Relaxed structures from a DFT study of AlHF adsorbed on Al-terminated Al3Ti(110)

They can include metastable forms and reference structures, such as a clean host or a free molecule. Learned potentials proposed many of the starting structures, and made any amorphous part.

A slab (Al67FHTi18), relaxed in rev-vdW-DF2 with the first 48 atoms held:
87
Lattice="10.842 0 0 -2.7105 12.9145 0 0 0 25" pbc="T T F"
Al 1.355 2.152 6
Al 4.066 2.152 6
Al 6.776 2.152 6
Al 9.487 2.152 6
Al -1.355 6.457 6
Al 1.355 6.457 6
Al 4.066 6.457 6
Al 6.776 6.457 6
Al -1.355 10.762 6
Al 1.355 10.762 6
Al 4.066 10.762 6
Al 6.776 10.762 6
Al 0 0 7.355
Ti 2.711 0 7.355
Al 5.421 0 7.355
Ti 8.132 0 7.355
Ti 0 4.305 7.355
Al 2.71 4.305 7.355
Ti 5.421 4.305 7.355
Al 8.132 4.305 7.355
Al 0 8.61 7.355
Ti 2.711 8.61 7.355
Al 5.421 8.61 7.355
Ti 8.131 8.61 7.355
Al 1.355 2.152 8.71
Al 4.066 2.152 8.71
Al 6.776 2.152 8.71
Al 9.487 2.152 8.71
Al -1.355 6.457 8.71
Al 1.355 6.457 8.71
Al 4.066 6.457 8.71
Al 6.776 6.457 8.71
Al -1.355 10.762 8.71
Al 1.355 10.762 8.71
Al 4.066 10.762 8.71
Al 6.776 10.762 8.71
Ti 0 0 10.066
Al 2.711 0 10.066
Ti 5.421 0 10.066
Al 8.132 0 10.066
Al 0 4.305 10.066
Ti 2.71 4.305 10.066
Al 5.421 4.305 10.066
Ti 8.132 4.305 10.066
Ti 0 8.61 10.066
Al 2.711 8.61 10.066
Ti 5.421 8.61 10.066
Al 8.131 8.61 10.066
Al 1.354 2.149 11.404
Al 9.486 2.148 11.388
Al 4.063 2.157 11.39
Al 6.771 2.153 11.428
Al 1.351 6.46 11.408
Al 4.065 6.465 11.388
Al 6.772 6.453 11.416
Al 9.481 6.456 11.407
Al -1.353 10.759 11.408
Al 1.356 10.763 11.406
Al 4.067 10.764 11.41
Al 6.778 10.761 11.408
Ti 2.715 0 12.778
Ti 8.143 0.007 12.789
Ti -0.007 4.303 12.779
Ti 5.401 4.302 12.783
Ti 2.704 8.616 12.785
Ti 8.127 8.6 12.793
Al 2.679 4.318 12.915
Al 8.134 4.265 12.915
Al 5.433 0.029 12.99
Al -0.006 8.61 12.97
Al 5.416 8.603 12.98
Al -2.699 12.898 12.956
Al 4.02 2.146 14.006
Al 9.535 2.134 14.027
Al 4.018 6.482 14.019
Al 1.356 2.156 14.057
Al 6.781 6.443 14.059
Al 9.479 6.442 14.06
Al 1.335 6.453 14.065
Al -1.355 10.761 14.064
Al 1.359 10.766 14.057
Al 4.071 10.771 14.063
Al 6.772 10.762 14.062
Al 6.858 2.105 14.171
Al 5.446 4.164 15.449
F 6.665 2.812 15.908
H 4.869 4.607 16.869

A slab (Al67FHTi18), relaxed in rev-vdW-DF2 with the first 48 atoms held:
87
Lattice="10.842 0 0 -2.7105 12.9145 0 0 0 25" pbc="T T F"
Al 1.355 2.152 6
Al 4.066 2.152 6
Al 6.776 2.152 6
Al 9.487 2.152 6
Al -1.355 6.457 6
Al 1.355 6.457 6
Al 4.066 6.457 6
Al 6.776 6.457 6
Al -1.355 10.762 6
Al 1.355 10.762 6
Al 4.066 10.762 6
Al 6.776 10.762 6
Al 0 0 7.355
Ti 2.711 0 7.355
Al 5.421 0 7.355
Ti 8.132 0 7.355
Ti 0 4.305 7.355
Al 2.71 4.305 7.355
Ti 5.421 4.305 7.355
Al 8.132 4.305 7.355
Al 0 8.61 7.355
Ti 2.711 8.61 7.355
Al 5.421 8.61 7.355
Ti 8.131 8.61 7.355
Al 1.355 2.152 8.71
Al 4.066 2.152 8.71
Al 6.776 2.152 8.71
Al 9.487 2.152 8.71
Al -1.355 6.457 8.71
Al 1.355 6.457 8.71
Al 4.066 6.457 8.71
Al 6.776 6.457 8.71
Al -1.355 10.762 8.71
Al 1.355 10.762 8.71
Al 4.066 10.762 8.71
Al 6.776 10.762 8.71
Ti 0 0 10.066
Al 2.711 0 10.066
Ti 5.421 0 10.066
Al 8.132 0 10.066
Al 0 4.305 10.066
Ti 2.71 4.305 10.066
Al 5.421 4.305 10.066
Ti 8.132 4.305 10.066
Ti 0 8.61 10.066
Al 2.711 8.61 10.066
Ti 5.421 8.61 10.066
Al 8.131 8.61 10.066
Al 4.066 2.149 11.385
Al 6.774 2.15 11.404
Al 1.349 2.156 11.426
Al 9.48 2.159 11.394
Al -1.358 6.467 11.388
Al 1.353 6.455 11.407
Al 4.06 6.456 11.409
Al 6.772 6.46 11.409
Al -1.353 10.761 11.41
Al 1.358 10.761 11.407
Al 4.069 10.759 11.408
Al 6.776 10.761 11.409
Ti 8.136 0.001 12.78
Ti -0.024 4.315 12.776
Ti 5.41 4.301 12.782
Ti 2.707 8.605 12.787
Ti 8.123 8.613 12.784
Ti 0.015 12.911 12.778
Al 2.706 4.253 12.936
Al 8.1 4.316 12.915
Al 0.007 0.007 12.993
Al -0.009 8.609 12.976
Al 5.414 8.61 12.97
Al 2.723 12.896 12.955
Al 4.119 2.134 14.026
Al 9.461 2.147 14.016
Al 1.367 6.469 14.041
Al 9.442 6.474 14.02
Al 6.786 2.155 14.057
Al 4.057 6.444 14.062
Al 6.756 6.453 14.065
Al -1.354 10.767 14.065
Al 1.35 10.764 14.061
Al 4.067 10.761 14.066
Al 6.779 10.76 14.062
Al 1.439 2.052 14.19
Al 0.26 4.096 15.368
H 1.36 2.717 15.801
F -0.195 4.564 16.911

A slab (Al67FHTi18), relaxed in rev-vdW-DF2 with the first 48 atoms held:
87
Lattice="10.842 0 0 -2.7105 12.9145 0 0 0 25" pbc="T T F"
Al 1.355 2.152 6
Al 4.066 2.152 6
Al 6.776 2.152 6
Al 9.487 2.152 6
Al -1.355 6.457 6
Al 1.355 6.457 6
Al 4.066 6.457 6
Al 6.776 6.457 6
Al -1.355 10.762 6
Al 1.355 10.762 6
Al 4.066 10.762 6
Al 6.776 10.762 6
Al 0 0 7.355
Ti 2.711 0 7.355
Al 5.421 0 7.355
Ti 8.132 0 7.355
Ti 0 4.305 7.355
Al 2.71 4.305 7.355
Ti 5.421 4.305 7.355
Al 8.132 4.305 7.355
Al 0 8.61 7.355
Ti 2.711 8.61 7.355
Al 5.421 8.61 7.355
Ti 8.131 8.61 7.355
Al 1.355 2.152 8.71
Al 4.066 2.152 8.71
Al 6.776 2.152 8.71
Al 9.487 2.152 8.71
Al -1.355 6.457 8.71
Al 1.355 6.457 8.71
Al 4.066 6.457 8.71
Al 6.776 6.457 8.71
Al -1.355 10.762 8.71
Al 1.355 10.762 8.71
Al 4.066 10.762 8.71
Al 6.776 10.762 8.71
Ti 0 0 10.066
Al 2.711 0 10.066
Ti 5.421 0 10.066
Al 8.132 0 10.066
Al 0 4.305 10.066
Ti 2.71 4.305 10.066
Al 5.421 4.305 10.066
Ti 8.132 4.305 10.066
Ti 0 8.61 10.066
Al 2.711 8.61 10.066
Ti 5.421 8.61 10.066
Al 8.131 8.61 10.066
Al 6.78 2.147 11.38
Al 9.489 2.148 11.405
Al 1.356 2.151 11.394
Al 4.065 2.151 11.425
Al -1.352 6.463 11.406
Al 1.357 6.458 11.393
Al 4.067 6.459 11.411
Al 6.784 6.458 11.395
Al -1.361 10.761 11.41
Al 1.35 10.765 11.409
Al 4.06 10.763 11.41
Al 6.772 10.763 11.41
Ti 5.45 4.3 12.746
Ti 2.696 0.006 12.789
Ti 8.124 -0.001 12.783
Ti 0.012 4.305 12.782
Ti 2.69 8.615 12.783
Ti 8.119 8.609 12.786
Al 8.164 4.307 12.886
Al 5.414 0.01 12.991
Al 2.728 4.307 12.955
Al -0.02 8.626 12.962
Al 5.414 8.616 12.992
Al 8.116 12.904 12.957
Al 1.314 2.141 14.033
Al 6.79 2.17 14
Al 6.77 6.436 14.026
Al 1.3 6.465 14.032
Al 9.474 2.159 14.056
Al 9.461 6.454 14.059
Al -1.368 10.767 14.067
Al 1.342 10.767 14.064
Al 4.05 10.762 14.064
Al 6.76 10.769 14.066
Al 4 2.051 14.166
Al 3.979 6.587 14.157
Al 4.861 4.391 15.23
H 4.089 5.755 15.922
F 4.134 2.932 16

A slab (Al67FHTi18), relaxed in rev-vdW-DF2 with the first 48 atoms held:
87
Lattice="10.842 0 0 -2.7105 12.9145 0 0 0 25" pbc="T T F"
Al 1.355 2.152 6
Al 4.066 2.152 6
Al 6.776 2.152 6
Al 9.487 2.152 6
Al -1.355 6.457 6
Al 1.355 6.457 6
Al 4.066 6.457 6
Al 6.776 6.457 6
Al -1.355 10.762 6
Al 1.355 10.762 6
Al 4.066 10.762 6
Al 6.776 10.762 6
Al 0 0 7.355
Ti 2.711 0 7.355
Al 5.421 0 7.355
Ti 8.132 0 7.355
Ti 0 4.305 7.355
Al 2.71 4.305 7.355
Ti 5.421 4.305 7.355
Al 8.132 4.305 7.355
Al 0 8.61 7.355
Ti 2.711 8.61 7.355
Al 5.421 8.61 7.355
Ti 8.131 8.61 7.355
Al 1.355 2.152 8.71
Al 4.066 2.152 8.71
Al 6.776 2.152 8.71
Al 9.487 2.152 8.71
Al -1.355 6.457 8.71
Al 1.355 6.457 8.71
Al 4.066 6.457 8.71
Al 6.776 6.457 8.71
Al -1.355 10.762 8.71
Al 1.355 10.762 8.71
Al 4.066 10.762 8.71
Al 6.776 10.762 8.71
Ti 0 0 10.066
Al 2.711 0 10.066
Ti 5.421 0 10.066
Al 8.132 0 10.066
Al 0 4.305 10.066
Ti 2.71 4.305 10.066
Al 5.421 4.305 10.066
Ti 8.132 4.305 10.066
Ti 0 8.61 10.066
Al 2.711 8.61 10.066
Ti 5.421 8.61 10.066
Al 8.131 8.61 10.066
Al 9.482 2.148 11.416
Al 1.349 2.152 11.407
Al 4.061 2.155 11.408
Al 6.775 2.162 11.389
Al -1.354 6.457 11.408
Al 1.357 6.454 11.408
Al 4.066 6.458 11.406
Al 6.777 6.459 11.41
Al -1.357 10.757 11.388
Al 1.353 10.76 11.404
Al 4.062 10.766 11.391
Al 6.77 10.763 11.428
Ti -0.005 4.295 12.793
Ti 5.414 4.311 12.785
Ti 2.714 8.61 12.778
Ti 8.142 8.617 12.789
Ti -0.008 12.913 12.779
Ti 5.399 12.911 12.783
Al 5.387 0.013 12.915
Al 8.133 12.875 12.915
Al 2.703 4.305 12.971
Al 8.126 4.298 12.981
Al 0.011 8.594 12.956
Al 5.433 8.639 12.99
Al 6.727 2.177 14.019
Al -1.307 10.745 14.027
Al 4.019 10.755 14.006
Al 1.347 2.136 14.061
Al 4.044 2.148 14.065
Al 9.49 2.137 14.059
Al 1.355 6.456 14.064
Al 4.069 6.461 14.057
Al 6.781 6.466 14.063
Al 9.482 6.457 14.062
Al 1.355 10.765 14.058
Al 6.858 10.714 14.171
Al 5.447 12.774 15.448
F 6.668 11.424 15.907
H 7.578 0.302 16.869
